Relaxed point defects in BeAl2SiN4 (I-42m)

Each is one defect in a periodic cell, named by the atoms that it adds and removes. Nearby atoms may have rearranged, and its site needn't be the most stable one. Unless it was free, the lattice is the bulk crystal's, which may come from another functional.

One interstitial Cu atom (Al24Be12CuN48Si12, charge +3), relaxed in r2SCAN:
97
Lattice="-6.3305 -6.3305 -4.2231 6.3305 -6.3305 -4.2231 4.2203 -4.2203 8.4462" pbc="T T T"
N -1.057 -11.565 -7.421
Al 0.003 -10.522 -6.31
N 0.998 -11.783 -5.181
N -1.024 -9.438 -5.199
N 3.307 -9.301 -5.235
Si -0.066 -8.327 -4.25
Be 2.121 -12.708 -4.205
Be -2.136 -10.503 -4.219
Cu 2.121 -10.397 -4.202
Si -4.21 -8.427 -4.24
Si 4.299 -8.336 -4.18
N 1.069 -13.607 -3.235
N 3.242 -11.785 -3.235
N -1.056 -11.601 -3.219
N 5.253 -9.451 -3.225
N -3.193 -9.429 -3.222
N 0.927 -9.296 -3.193
N 3.207 -7.362 -3.232
N -1.065 -7.336 -3.219
N -3.167 -5.184 -3.227
N 1.047 -5.21 -3.243
Al -4.2 -6.326 -2.276
Al -0.034 -10.522 -2.092
Al 4.238 -10.534 -2.101
Al -2.115 -8.41 -2.117
Al 2.139 -8.363 -2.088
Al 6.334 -8.428 -2.098
Al 0.037 -6.289 -2.129
Al 4.208 -6.29 -2.094
Al -2.057 -4.187 -2.114
Al 2.121 -4.189 -2.112
Al 2.109 -12.668 -1.913
N 5.307 -11.561 -0.977
N 1.071 -11.521 -0.974
N -1.087 -9.464 -0.98
N 3.126 -9.516 -1.013
N 5.253 -7.379 -0.979
N -3.16 -7.272 -0.958
N 1.086 -7.315 -0.978
N -1.039 -5.267 -0.982
N 3.143 -5.262 -0.973
N 1.093 -3.115 -0.988
N 3.188 -13.743 -0.933
Si 2.131 -14.763 0.04
Be -0.011 -12.632 0.025
Be 4.24 -12.628 0.04
Si -2.092 -10.53 0.009
Si 2.113 -10.507 0.02
Si 6.33 -10.525 0.011
Be 0.051 -8.429 0.012
Be 4.191 -8.434 0.008
Si -1.926 -6.354 -0.003
Si 6.168 -6.356 0.031
Si 2.119 -6.291 0.014
Be 0.045 -4.178 0.01
N 1.097 -13.715 0.989
N 5.33 -13.724 1.041
N -1.062 -11.539 0.994
N 3.146 -11.542 0.988
N 7.375 -11.533 0.995
N -3.118 -9.49 0.997
N 1.097 -9.487 0.998
N 5.318 -9.477 0.988
N -1.008 -7.371 1.007
N 3.138 -7.331 0.993
N 1.09 -5.266 0.999
N 1.068 -1.083 0.97
Al 2.113 -12.626 2.107
Al 6.32 -12.574 2.113
Al 0.019 -10.514 2.124
Al 4.215 -10.493 2.106
Al 8.461 -10.521 2.127
Al -2.075 -8.424 2.134
Al 2.113 -8.402 2.125
Al 6.34 -8.426 2.139
Al 0.04 -6.298 2.138
Al 4.194 -6.311 2.141
Al 2.123 -4.198 2.115
N 1.04 -11.601 3.246
N 5.238 -11.572 3.24
N 3.198 -9.424 3.243
N 7.443 -9.431 3.242
N 5.266 -7.374 3.234
N 1.04 -3.169 3.25
N -0.999 -9.433 3.262
N 1.05 -7.368 3.26
N 3.199 -5.209 3.253
Be -2.086 -10.506 4.226
Be 2.118 -10.492 4.207
Be 6.336 -10.501 4.226
Si 0.018 -8.382 4.231
Si 4.235 -8.407 4.224
Be 2.125 -6.29 4.238
Be 2.123 -2.267 4.237
N 3.217 -7.361 5.217
Al 4.25 -6.29 6.343
N 3.188 -5.238 7.467

One interstitial Cu atom (Al24Be12CuN48Si12, charge -1), loosely relaxed in r2SCAN:
97
Lattice="-6.3305 -6.3305 -4.2231 6.3305 -6.3305 -4.2231 4.2203 -4.2203 8.4462" pbc="T T T"
N -1.106 -11.551 -7.459
Al -0.034 -10.51 -6.371
N 3.452 -9.194 -5.434
N 0.9 -11.671 -5.309
N -1.048 -9.439 -5.217
Cu 3.091 -10.515 -4.256
Si -4.223 -8.412 -4.208
Si -0.05 -8.385 -4.235
Si 4.329 -8.314 -4.225
Be 2.13 -6.327 -4.212
Si 0.021 -12.632 -4.084
Be 1.192 -10.845 -3.908
N -3.204 -9.445 -3.231
N 0.892 -9.377 -3.19
N 5.286 -9.422 -3.219
N -5.225 -7.38 -3.211
N -1.068 -7.365 -3.244
N 3.221 -7.4 -3.224
N -3.177 -5.215 -3.222
N 1.039 -5.246 -3.24
N 3.452 -11.826 -3.051
Al 1.973 -12.566 -2.195
Al -2.019 -4.198 -2.187
Al 0 -10.67 -2.096
Al -2.092 -8.451 -2.112
Al 2.114 -8.456 -2.128
Al 6.352 -8.383 -2.065
Al -4.2 -6.298 -2.082
Al 0.025 -6.34 -2.127
Al 4.24 -6.312 -2.071
Al 2.103 -4.216 -2.102
Al 4.299 -10.536 -2.032
N 3.092 -13.71 -1
N -1.07 -9.547 -0.995
N 3.127 -9.541 -0.988
N -3.099 -7.35 -0.979
N 1.098 -7.365 -0.999
N -1.037 -5.303 -0.991
N 3.114 -5.299 -0.989
N 1.086 -3.119 -0.977
N 1.053 -11.6 -0.851
N 5.359 -11.576 -0.946
N 5.296 -7.348 -0.926
Be 4.261 -16.813 0.019
Si 2.095 -14.746 -0.005
Be 0.004 -12.65 0.043
Be 4.2 -12.646 -0.005
Si 2.104 -10.562 0.027
Si -2.102 -10.536 0.008
Si 6.362 -10.518 0.01
Be 0.035 -8.485 0.002
Be 4.22 -8.427 0.012
Si -1.997 -6.417 0.013
Si 2.11 -6.338 0.001
Be 0.031 -4.203 0.014
Be 4.165 -4.226 0.021
N 5.312 -13.709 0.998
N -1.083 -11.558 1.004
N 3.149 -11.576 1.005
N 7.392 -11.518 0.986
N -3.113 -9.501 0.995
N 1.1 -9.518 1.011
N 5.29 -9.526 0.988
N 7.366 -7.495 0.985
N -0.981 -7.436 0.991
N 3.113 -7.376 0.998
N 1.092 -5.301 0.994
N 5.128 -5.292 1.001
Al 2.087 -12.643 2.106
Al 6.341 -12.592 2.078
Al -0.008 -10.521 2.119
Al 4.22 -10.543 2.11
Al 8.471 -10.511 2.124
Al 6.331 -8.473 2.118
Al -2.118 -8.402 2.13
Al 2.107 -8.439 2.131
Al 0.022 -6.332 2.126
Al 4.167 -6.341 2.134
Al 2.12 -4.212 2.111
N 1.016 -11.61 3.238
N 5.249 -11.619 3.237
N 3.203 -9.459 3.241
N 5.261 -7.411 3.218
N 1.045 -3.179 3.223
N 7.406 -9.478 3.256
N -1.01 -9.421 3.254
N 1.053 -7.393 3.266
N 3.182 -5.234 3.263
Be 2.1 -10.53 4.233
Si 0.011 -8.408 4.244
Si 4.255 -8.434 4.206
Be 2.132 -6.293 4.235
Be 2.118 -2.13 4.246
N 3.263 -7.387 5.177
N 7.395 -7.413 5.23
Al 4.237 -6.299 6.344
N 3.246 -5.187 7.48

One interstitial Cu atom (Al24Be12CuN48Si12, charge -3), loosely relaxed in r2SCAN:
97
Lattice="-6.3305 -6.3305 -4.2231 6.3305 -6.3305 -4.2231 4.2203 -4.2203 8.4462" pbc="T T T"
N -1.062 -11.544 -7.434
Al 0 -10.414 -6.331
N 3.485 -9.228 -5.409
N 0.837 -11.71 -5.223
N -1.215 -9.47 -5.216
Be 1.208 -10.263 -4.518
Si 0.005 -8.465 -4.353
Cu 3.134 -10.537 -4.177
Si -4.218 -8.401 -4.188
Si 4.308 -8.385 -4.157
N -1.037 -7.391 -3.276
N -3.184 -5.219 -3.267
N 5.405 -9.449 -3.214
N -5.182 -7.342 -3.169
N 3.224 -7.338 -3.234
N 1.047 -5.235 -3.237
N 0.849 -9.433 -3.136
N 3.439 -11.889 -2.989
Al 2.204 -8.546 -2.204
Al 2.116 -12.7 -2.069
Al -0.052 -10.576 -2.057
Al 4.273 -10.489 -2.074
Al -2.082 -8.443 -2.136
Al 6.409 -8.409 -2.071
Al 0.063 -6.383 -2.148
Al 4.245 -6.298 -2.093
Al -2.055 -4.268 -2.126
Al 2.115 -4.219 -2.101
Al -4.153 -6.226 -2.001
N 3.139 -13.772 -0.968
N 1.089 -11.585 -0.978
N 5.354 -11.551 -0.973
N -1.103 -9.531 -0.96
N -3.107 -7.41 -0.972
N 1.146 -7.427 -1.034
N 5.258 -7.412 -0.972
N -0.953 -5.336 -0.986
N 3.13 -5.308 -0.974
N 1.12 -3.112 -0.98
N 3.161 -9.534 -0.916
Si 2.122 -14.781 0.019
Be 4.242 -12.661 -0.027
Si 2.129 -10.56 0.016
Si 6.367 -10.562 0.041
Be -4.195 -8.455 0.017
Be 0.043 -8.473 -0.005
Be 4.217 -8.462 0.013
Si -2.034 -6.388 -0.019
Si 2.11 -6.365 -0.02
Si 6.251 -6.383 0.029
Be 0.102 -4.219 0.01
Be 4.165 -4.201 -0.005
N 5.291 -13.712 0.864
N 3.142 -11.596 1.005
N 7.347 -11.598 1.036
N 1.086 -9.547 0.993
N 5.316 -9.515 0.991
N -0.987 -7.428 0.972
N 3.137 -7.367 0.996
N 7.35 -7.352 1.005
N 1.12 -5.323 0.995
N 5.266 -5.321 1.021
N 3.122 -3.132 1.01
Al 2.047 -12.647 2.099
Al -0.015 -10.544 2.116
Al 4.22 -10.519 2.104
Al 6.341 -8.454 2.12
Al -2.096 -8.434 2.113
Al 2.105 -8.443 2.107
Al 0.014 -6.325 2.113
Al 4.192 -6.341 2.134
Al 2.107 -4.215 2.129
Al 6.206 -12.752 2.222
Al 8.442 -10.584 2.154
N 1.008 -11.603 3.235
N -1.014 -9.457 3.229
N 7.429 -9.46 3.243
N 3.189 -9.447 3.228
N 1.057 -7.396 3.225
N 5.254 -7.415 3.224
N 5.251 -11.493 3.252
N 3.184 -5.249 3.258
N 1.062 -3.185 3.284
Be 2.119 -10.537 4.222
Be 6.342 -10.502 4.218
Si 0.013 -8.419 4.196
Si 4.239 -8.445 4.22
Be 6.317 -6.343 4.223
Si 4.205 -4.217 4.244
Be -2.055 -10.498 4.255
Be 2.092 -6.335 4.261
N 3.239 -7.418 5.203
N 7.387 -7.408 5.189
N 5.246 -5.253 5.212
N 3.19 -3.203 5.246
Al 4.227 -6.326 6.361
N 3.241 -5.227 7.515

One interstitial Cu atom (Al24Be12CuN48Si12, charge -2, atomic moments summing to 0.3 μB), loosely relaxed in r2SCAN:
97
Lattice="-6.3305 -6.3305 -4.2231 6.3305 -6.3305 -4.2231 4.2203 -4.2203 8.4462" pbc="T T T"
N -1.103 -11.549 -7.462
Al -0.038 -10.506 -6.372
N 3.448 -9.19 -5.439
N 0.879 -11.664 -5.303
N -1.058 -9.438 -5.223
Cu 3.114 -10.522 -4.253
Si -4.224 -8.403 -4.199
Si -0.061 -8.386 -4.237
Si 4.311 -8.337 -4.204
Be 2.129 -6.325 -4.213
Si 0.015 -12.627 -4.083
Be 1.205 -10.839 -3.91
N -3.176 -5.218 -3.258
N -3.201 -9.446 -3.234
N 0.869 -9.379 -3.193
N 5.329 -9.418 -3.219
N -5.203 -7.352 -3.194
N -1.069 -7.358 -3.245
N 3.224 -7.372 -3.22
N 1.043 -5.25 -3.247
N 3.454 -11.835 -3.038
Al 1.973 -12.561 -2.195
Al 2.142 -8.492 -2.161
Al -2.047 -4.229 -2.161
Al 0 -10.67 -2.097
Al 4.278 -10.509 -2.056
Al -2.086 -8.457 -2.114
Al 6.371 -8.373 -2.065
Al 0.043 -6.35 -2.127
Al 4.249 -6.308 -2.068
Al 2.1 -4.222 -2.101
Al -4.167 -6.257 -2.049
N 3.089 -13.708 -1.003
N 5.348 -11.561 -0.959
N -1.067 -9.552 -0.99
N 3.13 -9.538 -0.959
N -3.1 -7.382 -0.981
N 1.119 -7.393 -1.014
N -0.992 -5.306 -0.99
N 3.117 -5.3 -0.987
N 1.097 -3.112 -0.979
N 5.297 -7.354 -0.923
N 1.05 -11.601 -0.845
Be 4.263 -16.814 0.022
Si 2.098 -14.747 -0.008
Be -0.003 -12.652 0.045
Be 4.196 -12.639 -0.014
Si 2.103 -10.559 0.034
Si -2.104 -10.537 0.012
Si 6.36 -10.518 0.007
Be 0.039 -8.483 -0.004
Be 4.222 -8.43 0.017
Si -2.017 -6.395 -0.012
Si 2.107 -6.346 -0.006
Be 0.06 -4.203 0.013
Be 4.168 -4.226 0.021
N 5.308 -13.707 0.989
N -1.09 -11.563 1.01
N 3.148 -11.58 1.006
N 7.389 -11.519 0.987
N -3.118 -9.508 1.002
N 1.089 -9.518 1.013
N 5.291 -9.528 0.991
N 7.363 -7.492 0.987
N -0.987 -7.423 0.971
N 3.112 -7.375 1.002
N 1.103 -5.305 0.997
N 5.122 -5.293 1.008
Al 2.083 -12.645 2.103
Al 6.341 -12.597 2.077
Al -0.016 -10.52 2.124
Al 4.217 -10.543 2.109
Al 8.471 -10.523 2.135
Al 6.328 -8.473 2.119
Al -2.122 -8.391 2.116
Al 2.099 -8.439 2.129
Al 0.012 -6.323 2.116
Al 4.163 -6.342 2.139
Al 2.121 -4.209 2.114
N 1.014 -11.611 3.234
N 5.244 -11.621 3.234
N 3.203 -9.456 3.237
N -1.023 -9.414 3.247
N 5.257 -7.41 3.222
N 1.048 -3.178 3.23
N 7.406 -9.476 3.254
N 1.048 -7.381 3.255
N 3.178 -5.238 3.27
Be 2.098 -10.526 4.223
Si 0.012 -8.406 4.232
Si 4.249 -8.436 4.214
Be 2.124 -6.299 4.241
Be 2.121 -2.134 4.247
N 3.248 -7.403 5.193
N 7.392 -7.417 5.228
Al 4.229 -6.306 6.352
N 3.241 -5.2 7.497

One interstitial Cu atom (Al24Be12CuN48Si12, atomic moments summing to 0.4 μB), loosely relaxed in r2SCAN:
97
Lattice="-6.3305 -6.3305 -4.2231 6.3305 -6.3305 -4.2231 4.2203 -4.2203 8.4462" pbc="T T T"
Al -0.049 -10.516 -6.38
N 3.431 -9.213 -5.422
N 0.871 -11.691 -5.287
N -1.046 -9.441 -5.216
Cu 3.084 -10.525 -4.23
Si -4.216 -8.416 -4.212
Si -0.066 -8.369 -4.234
Si 4.322 -8.321 -4.232
Be 2.119 -6.325 -4.217
Be 1.145 -10.763 -3.983
N -3.192 -9.45 -3.231
N 0.871 -9.375 -3.176
N 5.275 -9.436 -3.227
N -5.223 -7.386 -3.211
N -1.071 -7.355 -3.236
N 3.21 -7.404 -3.236
N -3.184 -5.217 -3.213
N 1.041 -5.245 -3.236
N 5.221 -5.235 -3.237
N 3.437 -11.838 -3.034
Al -2.024 -4.2 -2.183
Al 2.046 -12.63 -2.124
Al -0.026 -10.608 -2.051
Al 2.117 -8.451 -2.125
Al -2.103 -8.436 -2.109
Al 6.352 -8.407 -2.09
Al -4.204 -6.303 -2.08
Al 0.022 -6.331 -2.118
Al 4.221 -6.319 -2.09
Al 2.107 -4.213 -2.101
Al 4.299 -10.541 -2.024
N 3.112 -13.733 -0.982
N -1.084 -9.523 -0.978
N 3.132 -9.535 -0.987
N 1.102 -7.361 -0.997
N 5.268 -7.383 -0.957
N -3.11 -7.347 -0.97
N -1.048 -5.303 -0.979
N 3.129 -5.295 -0.982
N 1.09 -3.121 -0.976
N 1.068 -11.589 -0.909
N 5.362 -11.578 -0.941
Be 0 -12.653 0.027
Be 4.216 -12.65 0.007
Si 2.114 -10.556 0.018
Si -2.11 -10.529 0.015
Si 6.367 -10.521 0.013
Be 0.04 -8.469 0.013
Be -4.207 -8.438 0.016
Be 4.207 -8.443 0.011
Si -2.002 -6.421 0.021
Si 2.112 -6.332 0.004
Be 0.03 -4.208 0.013
Be 4.187 -4.214 0.009
Si 6.286 -6.369 0.058
N 5.311 -13.722 1.003
N -1.077 -11.551 0.997
N 3.149 -11.576 0.997
N 7.394 -11.524 0.988
N -3.123 -9.495 0.999
N 1.105 -9.522 1.004
N 5.3 -9.521 0.99
N -0.982 -7.431 1
N 3.128 -7.361 0.998
N 7.351 -7.415 0.985
N 1.095 -5.297 0.998
N 5.223 -5.301 0.997
Al 2.089 -12.642 2.105
Al 6.337 -12.596 2.078
Al 0 -10.524 2.122
Al 4.22 -10.539 2.11
Al 8.47 -10.516 2.127
Al 6.331 -8.457 2.119
Al -2.103 -8.418 2.134
Al 2.114 -8.435 2.128
Al 0.03 -6.332 2.131
Al 4.192 -6.334 2.135
Al 2.121 -4.206 2.115
N 1.023 -11.611 3.239
N 5.244 -11.622 3.24
N 3.204 -9.456 3.242
N 7.405 -9.472 3.247
N 5.265 -7.406 3.224
N 1.046 -3.169 3.232
N -1.005 -9.431 3.258
N 1.057 -7.397 3.266
N 3.193 -5.229 3.253
Be -2.067 -10.497 4.235
Be 2.098 -10.524 4.233
Si 0.016 -8.412 4.242
Si 4.255 -8.432 4.21
Si 8.425 -8.43 4.223
Be 2.136 -6.3 4.234
N 3.261 -7.387 5.182
N 7.401 -7.41 5.222
Al 4.246 -6.301 6.342
N 3.242 -5.197 7.477

One interstitial Cu atom (Al24Be12CuN48Si12, charge +2, atomic moments summing to 0.8 μB), loosely relaxed in r2SCAN:
97
Lattice="-6.3305 -6.3305 -4.2231 6.3305 -6.3305 -4.2231 4.2203 -4.2203 8.4462" pbc="T T T"
N -1.06 -11.567 -7.418
Al 0.017 -10.53 -6.307
N 3.313 -9.304 -5.277
N 1 -11.797 -5.216
N -1.014 -9.442 -5.196
Be 2.12 -12.674 -4.206
Be -2.125 -10.505 -4.219
Cu 2.121 -10.363 -4.207
Si -4.211 -8.43 -4.243
Si 4.281 -8.352 -4.205
Si -0.049 -8.344 -4.226
N 1.07 -13.6 -3.239
N 3.238 -11.796 -3.198
N -1.047 -11.601 -3.219
N 5.245 -9.452 -3.231
N -3.191 -9.429 -3.222
N 0.92 -9.299 -3.152
N 3.204 -7.37 -3.235
N -1.069 -7.332 -3.222
N -3.168 -5.188 -3.235
N 1.047 -5.214 -3.242
Al -4.21 -6.325 -2.279
Al -0.027 -10.509 -2.086
Al 4.224 -10.536 -2.107
Al -2.112 -8.403 -2.114
Al 2.127 -8.37 -2.086
Al 6.326 -8.425 -2.107
Al 0.032 -6.293 -2.124
Al 4.207 -6.3 -2.1
Al -2.063 -4.179 -2.121
Al 2.121 -4.192 -2.111
Al 2.119 -12.662 -1.913
N 5.308 -11.554 -0.98
N 1.07 -11.524 -0.964
N -1.096 -9.467 -0.973
N 3.126 -9.514 -1.003
N 5.247 -7.382 -0.976
N -3.162 -7.264 -0.954
N 1.093 -7.308 -0.972
N -1.047 -5.268 -0.98
N 3.147 -5.263 -0.973
N 1.092 -3.12 -0.991
N 3.181 -13.749 -0.928
Si 2.132 -14.767 0.042
Be -0.007 -12.63 0.028
Be 4.243 -12.633 0.038
Si -2.096 -10.523 0.012
Si 2.115 -10.509 0.025
Si 6.331 -10.521 0.007
Be 0.049 -8.423 0.014
Be 4.193 -8.433 0.01
Si -1.939 -6.342 0.015
Si 2.119 -6.289 0.016
Si 6.179 -6.347 0.013
Be 0.036 -4.179 0.01
N 1.099 -13.718 0.994
N 5.33 -13.723 1.031
N -1.068 -11.537 0.996
N 3.15 -11.545 0.99
N 7.37 -11.525 0.988
N -3.126 -9.486 0.999
N 1.097 -9.488 1
N 5.319 -9.476 0.991
N -1.006 -7.371 1.007
N 3.139 -7.326 0.999
N 1.092 -5.262 1.003
N 1.071 -1.09 0.962
Al 2.122 -12.631 2.113
Al 6.332 -12.583 2.109
Al 0.018 -10.517 2.124
Al 4.221 -10.501 2.111
Al 8.458 -10.525 2.127
Al -2.079 -8.421 2.135
Al 2.115 -8.403 2.126
Al 6.345 -8.42 2.134
Al 0.038 -6.296 2.139
Al 4.203 -6.306 2.142
Al 2.124 -4.193 2.118
N 1.039 -11.607 3.241
N 5.239 -11.583 3.241
N 3.203 -9.425 3.24
N 7.44 -9.431 3.242
N 5.272 -7.374 3.234
N 1.039 -3.159 3.245
N -1.001 -9.433 3.258
N 1.05 -7.367 3.258
N 3.2 -5.208 3.253
Be -2.092 -10.511 4.22
Be 2.122 -10.498 4.212
Be 6.334 -10.511 4.226
Si 0.018 -8.386 4.228
Si 4.24 -8.406 4.223
Be 2.126 -6.291 4.239
Be 2.121 -2.251 4.236
N 3.225 -7.37 5.211
Al 4.243 -6.292 6.342
N 3.19 -5.235 7.469

One interstitial Cu atom (Al46Be23CuN92Si23, charge +1), relaxed in r2SCAN:
185
Lattice="4.2203 -8.4406 -8.4462 10.5508 6.3305 4.2231 6.3305 -10.5508 4.2231" pbc="T T T"
N 5.292 -9.53 -7.46
Al 8.414 -6.333 -6.516
Al 6.312 -8.457 -6.347
Al 4.202 -6.336 -6.344
N 9.244 -7.468 -5.268
N 9.456 -11.64 -5.209
N 7.35 -9.541 -5.216
N 5.246 -7.411 -5.21
N 3.192 -5.252 -5.215
N 7.476 -5.282 -5.19
Be 10.538 -14.771 -4.227
Si 8.43 -12.671 -4.221
Be 6.299 -10.597 -4.223
Be 10.556 -10.576 -4.227
Si 8.394 -8.603 -4.233
Si 12.698 -8.482 -4.213
Be 6.181 -6.33 -4.225
Be 8.474 -6.331 -4.222
Cu 10.725 -6.332 -4.225
Si 4.204 -4.219 -4.228
Si 12.698 -4.186 -4.239
Si 8.394 -4.06 -4.213
N 7.477 -7.381 -3.257
N 11.635 -15.864 -3.23
N 9.464 -13.694 -3.237
N 13.688 -13.697 -3.231
N 7.406 -11.646 -3.229
N 11.631 -11.643 -3.234
N 5.255 -9.456 -3.24
N 9.459 -9.503 -3.228
N 13.729 -9.522 -3.246
N 5.244 -5.252 -3.239
N 9.244 -5.197 -3.178
N 13.688 -5.245 -3.24
N 3.19 -3.202 -3.233
N 11.618 -3.203 -3.244
N 7.35 -3.125 -3.225
N 11.764 -7.567 -3.107
Al 8.436 -14.778 -2.117
Al 12.655 -14.777 -2.121
Al 10.548 -12.67 -2.114
Al 14.764 -12.633 -2.134
Al 8.431 -10.585 -2.093
Al 12.659 -10.552 -2.113
Al 16.878 -10.555 -2.114
Al 10.554 -8.471 -2.091
Al 14.767 -8.456 -2.111
Al 6.324 -8.437 -2.106
Al 4.199 -6.332 -2.109
Al 12.681 -6.343 -2.103
Al 16.866 -6.345 -2.111
Al 6.307 -4.205 -2.096
Al 10.536 -4.242 -2.13
Al 14.767 -4.232 -2.111
Al 4.205 -2.114 -2.106
Al 8.428 -2.084 -2.088
Al 12.646 -2.119 -2.114
Al 8.411 -6.329 -1.929
N 11.584 -13.759 -0.989
N 15.79 -13.716 -0.997
N 9.523 -11.596 -0.98
N 13.736 -11.58 -0.988
N 17.962 -11.582 -0.991
N 11.57 -9.552 -0.969
N 7.359 -9.517 -0.999
N 15.797 -9.534 -0.984
N 9.532 -7.382 -0.957
N 13.756 -7.37 -0.972
N 17.951 -7.363 -0.982
N 5.303 -7.348 -0.999
N 3.128 -5.306 -0.989
N 11.562 -5.319 -1.003
N 15.788 -5.317 -0.984
N 5.284 -3.134 -0.974
N 9.51 -3.148 -0.999
N 13.742 -3.141 -0.993
N 3.121 -1.09 -0.99
N 7.34 -1.076 -0.969
N 11.569 -1.092 -0.991
N 7.307 -5.281 -0.939
Be 8.433 -12.671 -0.002
Be 12.629 -12.625 0.004
Be 16.889 -12.643 0.003
Si 6.324 -10.55 -0.006
Si 10.541 -10.562 0.011
Si 14.766 -10.554 0.001
Si 18.984 -10.557 0.001
Be 8.434 -8.46 0.022
Be 12.664 -8.451 0.002
Be 16.873 -8.449 0.005
Si 6.292 -6.328 0.03
Si 10.563 -6.337 0.015
Si 14.771 -6.345 0.008
Be 4.197 -4.225 0.005
Be 8.428 -4.202 0.021
Be 12.655 -4.224 -0.005
Si 2.093 -2.119 -0.005
Si 6.314 -2.105 0.014
Si 10.54 -2.118 -0.006
Si 14.756 -2.118 -0.001
Be 4.206 -0.02 -0.019
Be 8.433 -0.002 0.009
Be 12.649 -0.005 -0.005
N 3.089 1.062 0.941
N 7.354 -11.577 0.975
N 11.562 -11.581 1.001
N 15.791 -11.583 0.992
N 20.009 -11.585 0.99
N 9.514 -9.53 0.994
N 13.74 -9.534 0.994
N 17.96 -9.532 0.99
N 7.342 -7.356 0.988
N 11.582 -7.362 0.996
N 15.799 -7.367 0.996
N 5.274 -5.304 1.007
N 9.517 -5.307 0.982
N 13.743 -5.302 0.983
N 3.116 -3.151 0.981
N 7.342 -3.135 0.998
N 11.571 -3.144 0.977
N 5.285 -1.077 1.006
N 9.515 -1.091 0.986
N 13.741 -1.083 0.979
N 7.338 1.093 1.003
N 11.578 1.073 0.981
Al 8.426 -10.557 2.109
Al 12.652 -10.552 2.115
Al 16.876 -10.554 2.113
Al 14.772 -8.45 2.111
Al 6.31 -8.442 2.103
Al 10.546 -8.443 2.11
Al 4.199 -6.338 2.123
Al 8.432 -6.33 2.106
Al 12.665 -6.329 2.11
Al 16.877 -6.344 2.117
Al 6.319 -4.226 2.118
Al 10.544 -4.219 2.104
Al 14.771 -4.219 2.105
Al 4.204 -2.143 2.096
Al 8.429 -2.109 2.115
Al 12.652 -2.111 2.098
Al 6.315 0.018 2.132
Al 10.549 -0.007 2.104
Al 8.462 2.114 2.1
Al 12.648 2.103 2.11
N 7.545 3.34 3.102
N 7.394 -9.465 3.216
N 11.627 -9.468 3.239
N 15.848 -9.476 3.239
N 5.239 -7.418 3.238
N 9.458 -7.413 3.229
N 13.694 -7.414 3.227
N 17.914 -7.422 3.23
N 7.406 -5.254 3.236
N 11.631 -5.242 3.223
N 15.856 -5.243 3.224
N 9.458 -3.202 3.23
N 13.687 -3.186 3.215
N 7.395 -1.026 3.243
N 11.634 -1.034 3.224
N 9.469 1.013 3.233
N 11.623 3.189 3.227
Be 6.328 -10.546 4.211
Si 8.409 -8.442 4.189
Si 12.674 -8.439 4.206
Si 16.886 -8.447 4.215
Be 10.549 -6.312 4.195
Be 14.777 -6.329 4.217
Si 8.435 -4.225 4.219
Si 12.664 -4.211 4.204
Be 10.56 -2.122 4.219
Be 14.758 -2.116 4.215
Si 12.651 -0.008 4.22
Be 10.543 2.102 4.218
N 11.643 -7.391 5.178
N 15.87 -7.415 5.189
N 13.689 -5.226 5.184
N 11.639 -3.194 5.197
N 15.846 -3.188 5.194
N 13.683 -1.033 5.207
N 11.625 1.016 5.21
Al 12.668 -6.302 6.309
Al 16.876 -6.327 6.326
Al 14.773 -4.219 6.327
N 15.839 -5.258 7.458
